Relaxed structures from a DFT study of P on S's site beside a vacancy of S in the same plane in free-standing monolayer 2H-MoS2

They can include metastable forms and reference structures, such as a clean host or a free molecule. Learned potentials proposed many of the starting structures, and made any amorphous part.

A slab (Mo36PS70, charge +2, net moment 1 μB), relaxed in r2SCAN+rVV10:
107
Lattice="19.0338 0 0 -9.5169 16.4837 0 0 0 19" pbc="T T F"
S -1.608 4.573 7.831
S 1.609 4.573 7.831
S 0 7.329 7.806
S 0 1.816 7.872
S 3.149 1.829 7.9
S 6.336 1.839 7.934
S 9.517 1.837 7.939
S 12.697 1.839 7.934
S 15.884 1.829 7.899
S 4.773 4.602 7.885
S 7.933 4.586 7.944
S 11.101 4.586 7.944
S 14.261 4.602 7.884
S -3.21 7.312 7.868
S 3.21 7.313 7.868
S 6.357 7.329 7.939
S 9.517 7.329 7.948
S 12.677 7.329 7.938
S -4.769 10.069 7.931
S -1.595 10.065 7.907
S 1.595 10.066 7.907
S 4.77 10.069 7.931
S 7.935 10.072 7.947
S 11.099 10.072 7.947
S -6.348 12.817 7.942
S -3.179 12.818 7.933
S 0 12.818 7.924
S 3.179 12.818 7.933
S 6.349 12.817 7.942
S 9.517 12.816 7.943
S -7.93 15.563 7.927
S -4.765 15.569 7.936
S -1.589 15.569 7.935
S 1.589 15.569 7.935
S 4.765 15.569 7.936
S 7.931 15.563 7.927
Mo 0.001 5.428 9.29
Mo -1.521 2.783 9.408
Mo 1.521 2.783 9.408
Mo 3.176 5.486 9.404
Mo 15.858 5.485 9.404
Mo -1.578 8.186 9.42
Mo 1.579 8.186 9.42
Mo 0 0.017 9.47
Mo 3.16 0.017 9.484
Mo 6.335 0.005 9.488
Mo 9.517 0.001 9.491
Mo 12.699 0.005 9.487
Mo 15.874 0.017 9.484
Mo 4.719 2.771 9.462
Mo 7.924 2.752 9.495
Mo 11.109 2.752 9.494
Mo 14.314 2.771 9.461
Mo 6.335 5.497 9.496
Mo 9.517 5.498 9.504
Mo 12.7 5.497 9.495
Mo -4.755 8.232 9.484
Mo 4.755 8.233 9.484
Mo 7.932 8.242 9.505
Mo 11.102 8.242 9.505
Mo -6.344 10.986 9.499
Mo -3.173 10.974 9.48
Mo 0 10.967 9.463
Mo 3.174 10.974 9.48
Mo 6.345 10.986 9.499
Mo 9.517 10.989 9.505
Mo -4.763 13.736 9.495
Mo -1.587 13.729 9.486
Mo 1.587 13.729 9.486
Mo 4.763 13.737 9.495
Mo 7.934 13.738 9.497
Mo 11.1 13.738 9.498
S 0 7.191 10.926
S 6.311 1.849 11.033
S 9.517 1.831 11.049
S 12.723 1.848 11.033
S 3.099 1.902 11
S 15.935 1.902 10.999
S 4.691 4.584 11.005
S 14.343 4.583 11.005
S -3.133 7.262 10.981
S 3.133 7.262 10.981
S -1.577 10.014 11.005
S 1.577 10.014 11.005
S -4.747 10.063 11.044
S 4.747 10.063 11.044
S -3.168 12.807 11.042
S 0 12.795 11.034
S 3.168 12.807 11.042
S -7.934 15.584 11.038
S -4.769 15.581 11.044
S -1.591 15.566 11.043
S 1.591 15.565 11.042
S 4.77 15.581 11.043
S 7.934 15.584 11.038
S 7.922 4.577 11.053
S 11.112 4.577 11.052
S 6.335 7.326 11.051
S 9.517 7.325 11.065
S 12.7 7.326 11.051
S 7.928 10.075 11.062
S 11.106 10.074 11.062
S -6.343 12.821 11.054
S 6.343 12.821 11.054
S 9.517 12.825 11.058
P -0.001 1.833 11.194
S 0 3.988 11.183

A slab (Mo36PS70, charge +2, net moment 1 μB), relaxed in r2SCAN+rVV10:
107
Lattice="19.0338 0 0 -9.5169 16.4837 0 0 0 19" pbc="T T F"
S -1.587 4.591 7.878
S 1.58 4.623 7.92
S 14.276 4.604 7.932
S -3.194 7.317 7.924
S 0.017 7.317 7.925
S -0.036 1.828 7.954
S 3.176 1.823 7.968
S 6.347 1.835 7.989
S 9.516 1.838 7.99
S 12.688 1.836 7.98
S 15.877 1.823 7.957
S 4.754 4.587 7.991
S 7.93 4.587 8
S 11.104 4.588 7.993
S 3.178 7.342 7.985
S 6.346 7.333 8.005
S 9.513 7.332 8.006
S 12.679 7.331 7.988
S -4.766 10.071 7.985
S -1.586 10.075 7.967
S 1.592 10.075 7.986
S 4.762 10.079 8.006
S 7.928 10.079 8.015
S 11.095 10.076 8.005
S -6.349 12.818 8.003
S -3.174 12.821 7.985
S 0.003 12.822 7.986
S 3.177 12.822 8.002
S 6.347 12.823 8.015
S 9.509 12.823 8.012
S -7.931 15.566 7.996
S -4.759 15.567 7.991
S -1.585 15.571 7.987
S 1.588 15.569 7.99
S 4.761 15.566 7.999
S 7.926 15.575 8.021
Mo -3.138 5.478 9.445
Mo -0.044 5.475 9.439
Mo 3.169 0.002 9.541
Mo 6.346 0.004 9.541
Mo 9.516 0.005 9.542
Mo 12.691 0.008 9.541
Mo 4.748 2.748 9.533
Mo 7.93 2.748 9.547
Mo -1.593 2.832 9.484
Mo 1.555 2.776 9.474
Mo 11.108 2.754 9.541
Mo 14.299 2.767 9.501
Mo 3.151 5.504 9.526
Mo 12.707 5.496 9.535
Mo -4.753 8.232 9.529
Mo -1.588 8.207 9.486
Mo 1.576 8.235 9.528
Mo -3.168 10.982 9.531
Mo -0.005 10.983 9.532
Mo -4.756 13.736 9.546
Mo -1.586 13.732 9.539
Mo 1.586 13.74 9.547
Mo 0.022 0.01 9.571
Mo 15.844 0.01 9.56
Mo 6.34 5.499 9.553
Mo 9.518 5.498 9.555
Mo 4.75 8.245 9.556
Mo 7.929 8.242 9.565
Mo 11.107 8.243 9.556
Mo -6.342 10.982 9.552
Mo 3.168 10.986 9.554
Mo 6.341 10.992 9.569
Mo 9.515 10.994 9.567
Mo -7.932 13.737 9.557
Mo 4.757 13.741 9.561
Mo 7.927 13.747 9.571
P -0.056 1.937 11.029
S 1.499 4.584 11.038
S 14.365 4.582 11.044
S -0.05 7.25 11.032
S -3.128 7.254 11.032
S 6.336 1.833 11.095
S 9.521 1.835 11.098
S 3.136 1.852 11.071
S 12.712 1.853 11.081
S 15.887 1.899 11.052
S 4.731 4.576 11.087
S 7.927 4.578 11.105
S 11.124 4.579 11.095
S 3.15 7.323 11.091
S 6.336 7.323 11.112
S 9.521 7.324 11.113
S 12.707 7.321 11.093
S -1.587 10.036 11.068
S -4.743 10.057 11.09
S 1.568 10.059 11.092
S 4.747 10.072 11.116
S 7.929 10.075 11.12
S 11.111 10.072 11.113
S -6.335 12.818 11.104
S -3.166 12.811 11.093
S -0.006 12.813 11.093
S 3.162 12.822 11.109
S 6.337 12.826 11.122
S 9.521 12.826 11.121
S -7.913 15.573 11.11
S -4.757 15.571 11.096
S -1.585 15.568 11.094
S 1.586 15.575 11.098
S 4.743 15.581 11.111
S 7.921 15.59 11.11

A slab (Mo36PS70, net moment 1 μB), relaxed in r2SCAN+rVV10:
107
Lattice="19.0338 0 0 -9.5169 16.4837 0 0 0 19" pbc="T T F"
S -0.031 1.827 7.936
S 15.872 1.819 7.941
S -1.582 4.59 7.884
S 1.58 4.623 7.913
S 14.279 4.602 7.931
S -3.19 7.316 7.925
S 0.017 7.318 7.922
S 3.177 1.822 7.96
S 6.346 1.834 7.984
S 9.516 1.836 7.987
S 12.686 1.833 7.975
S 4.757 4.587 7.979
S 7.931 4.585 7.993
S 11.104 4.587 7.987
S 3.178 7.341 7.977
S 6.346 7.332 7.997
S 9.514 7.331 8
S 12.682 7.331 7.985
S -4.764 10.071 7.983
S -1.586 10.075 7.966
S 1.59 10.076 7.981
S 4.761 10.079 7.999
S 7.929 10.078 8.007
S 11.098 10.077 8.001
S -6.347 12.819 7.997
S -3.173 12.82 7.985
S 0.002 12.822 7.985
S 3.174 12.821 7.997
S 6.344 12.822 8.006
S 9.512 12.824 8.004
S -7.928 15.568 7.988
S -4.757 15.566 7.986
S -1.585 15.569 7.986
S 1.586 15.568 7.988
S 4.758 15.565 7.992
S 7.923 15.57 8.002
Mo -3.135 5.479 9.445
Mo -0.034 5.478 9.437
Mo 0.008 0.015 9.548
Mo 3.17 0.005 9.536
Mo 6.344 0.002 9.54
Mo 9.518 0.003 9.542
Mo 12.691 0.007 9.539
Mo 15.852 0.011 9.544
Mo -1.59 2.81 9.464
Mo 1.554 2.779 9.465
Mo 4.748 2.751 9.526
Mo 7.929 2.751 9.544
Mo 11.108 2.754 9.538
Mo 14.299 2.767 9.496
Mo 3.153 5.505 9.517
Mo 6.337 5.497 9.546
Mo 12.708 5.498 9.531
Mo -4.75 8.23 9.528
Mo -1.587 8.208 9.487
Mo 1.576 8.233 9.524
Mo 4.754 8.245 9.549
Mo -3.171 10.98 9.532
Mo -0.001 10.981 9.532
Mo -4.756 13.736 9.545
Mo -1.586 13.734 9.54
Mo 1.584 13.737 9.546
Mo 9.521 5.497 9.55
Mo 7.929 8.244 9.558
Mo 11.106 8.242 9.552
Mo -6.341 10.985 9.55
Mo 3.167 10.987 9.55
Mo 6.341 10.992 9.562
Mo 9.517 10.993 9.561
Mo -7.931 13.74 9.552
Mo 4.756 13.74 9.556
Mo 7.927 13.745 9.559
P -0.052 1.937 11.041
S 15.893 1.897 11.046
S 1.506 4.581 11.038
S 14.364 4.58 11.045
S -3.127 7.255 11.04
S -0.043 7.252 11.036
S 6.331 1.837 11.092
S 9.521 1.837 11.096
S 3.128 1.857 11.064
S 12.716 1.853 11.077
S 4.73 4.578 11.084
S 7.926 4.58 11.102
S 11.124 4.58 11.094
S 3.152 7.32 11.088
S 6.336 7.323 11.107
S 9.521 7.324 11.11
S 12.707 7.32 11.094
S -1.586 10.034 11.068
S -4.744 10.056 11.093
S 1.57 10.056 11.093
S 4.749 10.071 11.111
S 7.929 10.075 11.116
S 11.11 10.073 11.111
S -6.338 12.821 11.104
S -3.168 12.811 11.094
S -0.005 12.811 11.095
S 3.164 12.82 11.107
S 6.34 12.827 11.115
S 9.52 12.83 11.114
S -7.925 15.585 11.1
S -4.76 15.575 11.095
S -1.587 15.569 11.096
S 1.587 15.575 11.098
S 4.752 15.583 11.103
S 7.926 15.592 11.101

A slab (Mo36PS70, charge +1), relaxed in r2SCAN+rVV10:
107
Lattice="19.0338 0 0 -9.5169 16.4837 0 0 0 19" pbc="T T F"
S -0.033 1.829 7.946
S 15.874 1.822 7.946
S -1.582 4.593 7.887
S 1.581 4.625 7.918
S 14.277 4.606 7.929
S -3.191 7.316 7.923
S 0.017 7.318 7.921
S 3.176 1.824 7.968
S 6.348 1.835 7.983
S 9.515 1.838 7.983
S 12.686 1.837 7.974
S 4.756 4.589 7.983
S 7.931 4.588 7.991
S 11.104 4.59 7.987
S 3.179 7.345 7.978
S 6.347 7.333 7.995
S 9.514 7.332 7.998
S 12.681 7.332 7.983
S -4.764 10.071 7.981
S -1.586 10.074 7.963
S 1.59 10.076 7.977
S 4.761 10.079 7.995
S 7.93 10.078 8.006
S 11.098 10.076 7.999
S -6.347 12.819 7.999
S -3.173 12.82 7.98
S 0.001 12.822 7.979
S 3.173 12.821 7.992
S 6.345 12.821 8.006
S 9.511 12.823 8.006
S -7.929 15.569 7.996
S -4.758 15.567 7.986
S -1.585 15.57 7.98
S 1.585 15.568 7.982
S 4.757 15.565 7.992
S 7.924 15.572 8.011
Mo -3.14 5.479 9.446
Mo -0.031 5.48 9.441
Mo 3.175 0.008 9.539
Mo 6.345 0.002 9.535
Mo 9.518 0.003 9.535
Mo 12.687 0.01 9.534
Mo 15.843 0.009 9.548
Mo 4.754 2.748 9.527
Mo -1.594 2.819 9.475
Mo 1.553 2.778 9.475
Mo 7.931 2.753 9.54
Mo 11.105 2.753 9.534
Mo 14.299 2.765 9.495
Mo 3.153 5.511 9.519
Mo 6.338 5.498 9.544
Mo 9.521 5.497 9.548
Mo 12.708 5.499 9.531
Mo -4.75 8.232 9.527
Mo -1.586 8.21 9.485
Mo 1.574 8.236 9.523
Mo 4.756 8.245 9.547
Mo -6.341 10.985 9.548
Mo -3.17 10.981 9.528
Mo -0.001 10.983 9.527
Mo 3.167 10.989 9.546
Mo -4.752 13.735 9.542
Mo -1.585 13.736 9.534
Mo 1.582 13.737 9.54
Mo 0.015 0.013 9.561
Mo 7.929 8.245 9.557
Mo 11.105 8.242 9.551
Mo 6.339 10.99 9.56
Mo 9.518 10.993 9.56
Mo -7.932 13.736 9.552
Mo 4.756 13.738 9.552
Mo 7.925 13.747 9.562
P -0.052 1.939 11.021
S 15.885 1.895 11.044
S 1.51 4.589 11.038
S 14.362 4.58 11.041
S -3.128 7.257 11.032
S -0.044 7.258 11.032
S 6.338 1.835 11.089
S 9.52 1.835 11.092
S 3.142 1.856 11.069
S 12.709 1.852 11.074
S 4.733 4.579 11.082
S 7.927 4.58 11.1
S 11.122 4.579 11.09
S 3.154 7.326 11.084
S 6.337 7.324 11.106
S 9.52 7.324 11.107
S 12.706 7.322 11.09
S -1.585 10.038 11.066
S -4.742 10.058 11.089
S 1.57 10.061 11.088
S 4.747 10.072 11.108
S 7.929 10.075 11.113
S 11.111 10.072 11.109
S -6.334 12.819 11.1
S -3.164 12.811 11.09
S -0.005 12.813 11.089
S 3.161 12.821 11.102
S 6.335 12.824 11.112
S 9.519 12.827 11.113
S -7.916 15.577 11.099
S -4.752 15.572 11.094
S -1.584 15.568 11.09
S 1.584 15.574 11.092
S 4.741 15.579 11.099
S 7.918 15.588 11.1

A slab (Mo36PS70, charge +1, net moment 2 μB), relaxed in r2SCAN+rVV10:
107
Lattice="19.0338 0 0 -9.5169 16.4837 0 0 0 19" pbc="T T F"
S -0.027 1.813 7.914
S 15.867 1.801 7.919
S 1.594 4.629 7.901
S 14.267 4.607 7.919
S -3.2 7.327 7.918
S 0.026 7.335 7.911
S 3.175 1.823 7.952
S 6.348 1.834 7.972
S 9.517 1.836 7.972
S 12.686 1.834 7.957
S -1.582 4.593 7.954
S 4.763 4.589 7.963
S 7.933 4.585 7.978
S 11.101 4.589 7.969
S 3.182 7.347 7.966
S 6.349 7.333 7.981
S 9.515 7.332 7.984
S 12.68 7.334 7.974
S -4.765 10.073 7.97
S -1.586 10.074 7.957
S 1.592 10.08 7.967
S 4.761 10.079 7.982
S 7.93 10.076 7.989
S 11.1 10.075 7.986
S -6.344 12.817 7.984
S -3.171 12.818 7.974
S 0.001 12.82 7.973
S 3.171 12.82 7.98
S 6.341 12.817 7.986
S 9.514 12.818 7.986
S -7.924 15.56 7.972
S -4.755 15.563 7.976
S -1.584 15.568 7.975
S 1.585 15.567 7.972
S 4.754 15.558 7.97
S 7.918 15.558 7.978
Mo -1.586 2.751 9.442
Mo -3.173 5.505 9.445
Mo 0.007 5.506 9.43
Mo -0.001 0.002 9.523
Mo 3.171 0.003 9.523
Mo 6.343 0.003 9.528
Mo 9.52 0.002 9.528
Mo 12.693 0.005 9.521
Mo 15.849 0.001 9.522
Mo 1.541 2.786 9.452
Mo 4.75 2.751 9.512
Mo 7.932 2.752 9.529
Mo 11.109 2.756 9.52
Mo 14.303 2.765 9.476
Mo 3.167 5.51 9.506
Mo 6.339 5.498 9.53
Mo 9.521 5.497 9.535
Mo 12.698 5.498 9.52
Mo -4.755 8.238 9.521
Mo -1.586 8.208 9.478
Mo 1.581 8.243 9.515
Mo 4.76 8.247 9.534
Mo 7.931 8.245 9.542
Mo 11.102 8.244 9.539
Mo -6.341 10.985 9.537
Mo -3.173 10.979 9.522
Mo 0.001 10.981 9.522
Mo 3.17 10.989 9.535
Mo 6.34 10.99 9.543
Mo 9.517 10.99 9.543
Mo -7.932 13.738 9.535
Mo -4.755 13.732 9.533
Mo -1.584 13.734 9.529
Mo 1.584 13.737 9.531
Mo 4.755 13.736 9.536
Mo 7.927 13.737 9.537
P -0.053 1.904 11.035
S 3.12 1.861 11.04
S 15.89 1.878 11.031
S 1.529 4.594 11.025
S 14.344 4.583 11.035
S -3.142 7.272 11.039
S -0.029 7.27 11.031
S 6.332 1.838 11.076
S 9.525 1.837 11.08
S 12.722 1.853 11.056
S 4.739 4.581 11.07
S 7.929 4.581 11.086
S 11.118 4.58 11.082
S 3.162 7.327 11.075
S 6.34 7.324 11.092
S 9.518 7.325 11.095
S 12.698 7.322 11.083
S -1.585 10.033 11.058
S -4.748 10.062 11.085
S 1.576 10.064 11.082
S 4.752 10.073 11.095
S 7.929 10.075 11.099
S 11.107 10.073 11.097
S -6.34 12.82 11.088
S -3.166 12.809 11.083
S -0.002 12.811 11.082
S 3.166 12.821 11.091
S 6.339 12.824 11.095
S 9.517 12.826 11.093
S -7.932 15.58 11.079
S -4.76 15.573 11.08
S -1.584 15.569 11.082
S 1.59 15.575 11.082
S 4.752 15.577 11.084
S 7.923 15.58 11.079

A slab (Mo36PS70, charge +1, net moment 2 μB), relaxed in HSE06:
107
Lattice="18.902 0 0 -9.451 16.3696 0 0 0 19" pbc="T T F"
S -0.027 1.798 7.922
S 15.76 1.781 7.929
S 1.582 4.601 7.912
S 14.165 4.578 7.921
S -3.182 7.279 7.922
S 0.03 7.284 7.92
S 3.154 1.809 7.957
S 6.303 1.82 7.972
S 9.45 1.823 7.973
S 12.601 1.821 7.962
S -1.57 4.577 7.956
S 4.728 4.555 7.969
S 7.875 4.553 7.979
S 11.02 4.556 7.97
S 3.16 7.294 7.973
S 6.303 7.281 7.984
S 9.446 7.281 7.985
S 12.59 7.283 7.976
S -4.734 10.004 7.972
S -1.575 10.002 7.962
S 1.583 10.01 7.973
S 4.728 10.008 7.987
S 7.874 10.005 7.992
S 11.02 10.004 7.986
S -6.299 12.725 7.983
S -3.149 12.729 7.974
S 0.002 12.731 7.975
S 3.151 12.731 7.985
S 6.296 12.725 7.991
S 9.448 12.727 7.987
S -7.863 15.446 7.971
S 4.721 15.449 7.979
S 7.861 15.445 7.986
S -4.722 15.456 7.976
S -1.573 15.46 7.975
S 1.575 15.459 7.976
Mo -1.582 2.751 9.43
Mo 0.013 5.476 9.438
Mo 15.738 5.472 9.443
Mo 3.15 0.001 9.519
Mo 6.301 0.002 9.521
Mo 9.454 0.003 9.522
Mo 12.604 0.004 9.52
Mo 15.738 -0.001 9.527
Mo 4.719 2.731 9.51
Mo 7.875 2.732 9.523
Mo 11.031 2.737 9.515
Mo 14.208 2.747 9.475
Mo 1.534 2.766 9.46
Mo 3.146 5.472 9.51
Mo 6.297 5.459 9.527
Mo 9.452 5.46 9.528
Mo 12.605 5.458 9.515
Mo -1.576 8.15 9.478
Mo -4.725 8.183 9.517
Mo 1.573 8.187 9.516
Mo 4.726 8.189 9.533
Mo 7.875 8.185 9.537
Mo 11.023 8.186 9.533
Mo -3.151 10.903 9.516
Mo 0.001 10.906 9.518
Mo 3.149 10.912 9.533
Mo 6.297 10.911 9.541
Mo 9.45 10.913 9.538
Mo 12.603 10.907 9.53
Mo -7.874 13.637 9.529
Mo -4.722 13.637 9.526
Mo -1.574 13.638 9.523
Mo 1.574 13.642 9.528
Mo 4.723 13.64 9.536
Mo 7.87 13.637 9.535
Mo 9.458 16.353 9.52
S 3.11 1.841 11.037
S 12.632 1.842 11.045
P -0.048 1.882 10.984
S 15.777 1.866 11.028
S 1.524 4.571 11.025
S 14.236 4.556 11.026
S -3.126 7.227 11.03
S -0.027 7.229 11.029
S -1.576 9.967 11.047
S 6.291 1.823 11.066
S 9.457 1.825 11.068
S 4.71 4.547 11.064
S 7.874 4.547 11.075
S 11.036 4.547 11.069
S 3.144 7.278 11.07
S 6.298 7.272 11.082
S 9.451 7.273 11.083
S 12.606 7.272 11.069
S -4.717 9.995 11.072
S 1.566 9.998 11.073
S 4.72 10.002 11.087
S 7.875 10.003 11.088
S 11.029 10.002 11.084
S -6.294 12.728 11.076
S -3.145 12.722 11.07
S -0.004 12.724 11.071
S 3.143 12.732 11.082
S 6.295 12.73 11.087
S 9.453 12.734 11.084
S -7.867 15.461 11.07
S -4.724 15.463 11.068
S -1.573 15.461 11.069
S 1.577 15.467 11.072
S 4.715 15.467 11.079
S 7.864 15.461 11.072

A slab (Mo36PS70, charge +1), relaxed in HSE06:
107
Lattice="18.902 0 0 -9.451 16.3696 0 0 0 19" pbc="T T F"
S -0.034 1.806 7.945
S 15.766 1.798 7.945
S -1.573 4.565 7.94
S 1.579 4.6 7.913
S 14.172 4.579 7.928
S -3.179 7.269 7.922
S 0.026 7.273 7.919
S 3.152 1.81 7.96
S 6.302 1.822 7.973
S 9.451 1.825 7.974
S 12.605 1.825 7.97
S 4.726 4.555 7.972
S 7.876 4.553 7.979
S 11.024 4.556 7.976
S 3.16 7.292 7.969
S 6.304 7.281 7.982
S 9.448 7.28 7.984
S 12.591 7.281 7.976
S -4.733 10.002 7.969
S -1.575 9.998 7.959
S 1.582 10.008 7.968
S 4.73 10.009 7.982
S 7.875 10.007 7.989
S 11.02 10.005 7.984
S -6.301 12.728 7.983
S -3.15 12.73 7.97
S 0.002 12.732 7.97
S 3.153 12.732 7.981
S 6.301 12.73 7.991
S 9.447 12.732 7.99
S -7.87 15.454 7.979
S -4.725 15.458 7.975
S -1.573 15.462 7.972
S 1.577 15.461 7.974
S 4.726 15.455 7.981
S 7.866 15.456 7.998
Mo -3.154 5.462 9.45
Mo 0.003 5.461 9.439
Mo 3.15 0.001 9.522
Mo 6.301 0.002 9.52
Mo 9.453 0.003 9.52
Mo 12.604 0.005 9.52
Mo 15.737 0.001 9.537
Mo 4.718 2.731 9.513
Mo 7.875 2.732 9.523
Mo 11.03 2.736 9.519
Mo 14.205 2.749 9.489
Mo -1.586 2.765 9.472
Mo 1.544 2.764 9.465
Mo 3.142 5.471 9.509
Mo 6.297 5.46 9.526
Mo 9.452 5.46 9.529
Mo 12.609 5.46 9.52
Mo -1.576 8.148 9.477
Mo -4.723 8.182 9.515
Mo 1.571 8.185 9.511
Mo 4.726 8.189 9.528
Mo 7.875 8.186 9.535
Mo 11.025 8.186 9.532
Mo -6.299 10.908 9.528
Mo -3.15 10.903 9.512
Mo 0.001 10.905 9.512
Mo 3.149 10.912 9.528
Mo 6.298 10.913 9.538
Mo 9.451 10.915 9.538
Mo -7.874 13.637 9.532
Mo -4.721 13.638 9.524
Mo -1.574 13.638 9.518
Mo 1.574 13.642 9.523
Mo 4.723 13.641 9.534
Mo 7.871 13.641 9.541
Mo -9.436 16.36 9.544
S 3.118 1.838 11.047
P -0.041 1.89 10.99
S 15.769 1.859 11.039
S 1.523 4.563 11.026
S 14.237 4.554 11.032
S -3.124 7.226 11.024
S -0.026 7.224 11.02
S -1.574 9.968 11.044
S 6.293 1.822 11.066
S 9.455 1.822 11.068
S 12.624 1.838 11.054
S 4.711 4.547 11.062
S 7.873 4.548 11.074
S 11.035 4.548 11.07
S 3.142 7.28 11.065
S 6.296 7.274 11.079
S 9.451 7.275 11.081
S 12.608 7.276 11.07
S -4.716 9.996 11.068
S 1.565 9.998 11.067
S 4.719 10.003 11.082
S 7.874 10.003 11.085
S 11.03 10.003 11.082
S -6.291 12.727 11.075
S -3.144 12.722 11.066
S -0.004 12.724 11.065
S 3.142 12.731 11.077
S 6.293 12.73 11.087
S 9.455 12.732 11.086
S -7.856 15.455 11.079
S -4.721 15.462 11.069
S -1.573 15.459 11.066
S 1.575 15.465 11.069
S 4.71 15.464 11.08
S 7.863 15.462 11.081

A slab (Mo36PS70, net moment 1 μB), relaxed in HSE06:
107
Lattice="18.902 0 0 -9.451 16.3696 0 0 0 19" pbc="T T F"
S -0.033 1.815 7.948
S 15.763 1.808 7.949
S -1.571 4.559 7.892
S 1.57 4.594 7.921
S 14.181 4.573 7.939
S -3.169 7.264 7.932
S 0.02 7.265 7.932
S 3.159 1.807 7.967
S 6.303 1.822 7.992
S 9.449 1.824 7.995
S 12.597 1.821 7.982
S 4.725 4.555 7.988
S 7.876 4.553 8.003
S 11.027 4.556 7.995
S 3.157 7.29 7.987
S 6.302 7.281 8.006
S 9.449 7.28 8.008
S 12.595 7.28 7.993
S -4.731 10.002 7.989
S -1.574 10.005 7.973
S 1.581 10.005 7.989
S 4.729 10.009 8.007
S 7.875 10.007 8.015
S 11.022 10.006 8.008
S -6.302 12.729 8.004
S -3.151 12.732 7.992
S 0.003 12.733 7.993
S 3.153 12.731 8.004
S 6.301 12.733 8.013
S 9.447 12.734 8.011
S -7.871 15.457 7.992
S -4.724 15.458 7.994
S -1.574 15.461 7.994
S 1.575 15.46 7.995
S 4.726 15.457 7.998
S 7.869 15.461 8.007
Mo -3.116 5.442 9.445
Mo -0.032 5.437 9.437
Mo 0.01 0.01 9.546
Mo 3.147 0.003 9.535
Mo 6.3 0.002 9.54
Mo 9.452 0.003 9.542
Mo 12.604 0.006 9.537
Mo 15.743 0.011 9.543
Mo 4.716 2.731 9.528
Mo 7.874 2.731 9.545
Mo 11.032 2.734 9.537
Mo 14.2 2.748 9.496
Mo -1.582 2.793 9.466
Mo 1.548 2.76 9.463
Mo 3.132 5.467 9.519
Mo 6.294 5.459 9.547
Mo 12.62 5.46 9.531
Mo -4.717 8.173 9.526
Mo -1.575 8.15 9.486
Mo 1.567 8.175 9.524
Mo -6.296 10.908 9.549
Mo -3.149 10.903 9.531
Mo 0 10.904 9.532
Mo -4.723 13.64 9.544
Mo -1.574 13.639 9.54
Mo 1.574 13.641 9.545
Mo 9.455 5.459 9.551
Mo 4.722 8.187 9.55
Mo 7.875 8.186 9.559
Mo 11.029 8.185 9.552
Mo 3.146 10.91 9.55
Mo 6.298 10.916 9.561
Mo 9.451 10.916 9.56
Mo -7.875 13.643 9.55
Mo 4.724 13.645 9.554
Mo 7.874 13.649 9.558
P -0.051 1.919 11.027
S 15.779 1.88 11.038
S 1.497 4.546 11.032
S 14.263 4.548 11.038
S -3.107 7.207 11.032
S -0.042 7.202 11.028
S 3.106 1.842 11.055
S 6.287 1.823 11.085
S 9.456 1.823 11.088
S 12.628 1.84 11.068
S 4.698 4.546 11.077
S 7.872 4.547 11.095
S 11.048 4.548 11.087
S 3.131 7.269 11.082
S 6.293 7.272 11.101
S 9.455 7.274 11.103
S 12.619 7.269 11.086
S -4.711 9.986 11.084
S -1.574 9.963 11.059
S 1.56 9.986 11.085
S 4.717 10.002 11.103
S 7.875 10.005 11.108
S 11.033 10.003 11.102
S -6.294 12.731 11.095
S -3.146 12.721 11.085
S -0.004 12.722 11.086
S 3.144 12.732 11.098
S 6.297 12.739 11.106
S 9.454 12.741 11.104
S -7.87 15.473 11.092
S -4.727 15.466 11.086
S -1.576 15.46 11.087
S 1.577 15.466 11.089
S 4.72 15.475 11.094
S 7.871 15.483 11.093
